Relaxed structures: FrLiHgS2

In FrLiHgS2, every Li atom was replaced by Na or Ag. Each began in the structure of FrLiHgS2, and the atoms and the lattice relaxed within its symmetry.

FrLiHgS2 (I-4m2), relaxed in TPSS (VASP):
{"group": "I-4m2", "cell": {"a": 4.307, "c": 14.433}, "sites": [["Fr", "2a", 0, 0, 0], ["Hg", "2d", 0, 0.5, 0.75], ["Li", "2c", 0, 0.5, 0.25], ["S", "4e", 0, 0, 0.3506]]}

FrNaHgS2 (I-4m2), relaxed in PBEsol (our DFT code):
{"group": "I-4m2", "cell": {"a": 4.412, "c": 14.173}, "sites": [["Fr", "2a", 0, 0, 0], ["Hg", "2d", 0, 0.5, 0.75], ["Na", "2c", 0, 0.5, 0.25], ["S", "4e", 0, 0, 0.3543]]}

FrNaHgS2 (I-4m2), relaxed in TPSS (VASP):
{"group": "I-4m2", "cell": {"a": 4.501, "c": 14.557}, "sites": [["Fr", "2a", 0, 0, 0], ["Hg", "2d", 0, 0.5, 0.75], ["Na", "2c", 0, 0.5, 0.25], ["S", "4e", 0, 0, 0.3526]]}

FrAgHgS2 (I-4m2), relaxed in PBEsol (our DFT code):
{"group": "I-4m2", "cell": {"a": 4.276, "c": 14.287}, "sites": [["Ag", "2c", 0, 0.5, 0.25], ["Fr", "2a", 0, 0, 0], ["Hg", "2d", 0, 0.5, 0.75], ["S", "4e", 0, 0, 0.3583]]}

FrAgHgS2 (I-4m2), relaxed in TPSS (VASP):
{"group": "I-4m2", "cell": {"a": 4.348, "c": 14.637}, "sites": [["Ag", "2c", 0, 0.5, 0.25], ["Fr", "2a", 0, 0, 0], ["Hg", "2d", 0, 0.5, 0.75], ["S", "4e", 0, 0, 0.3578]]}
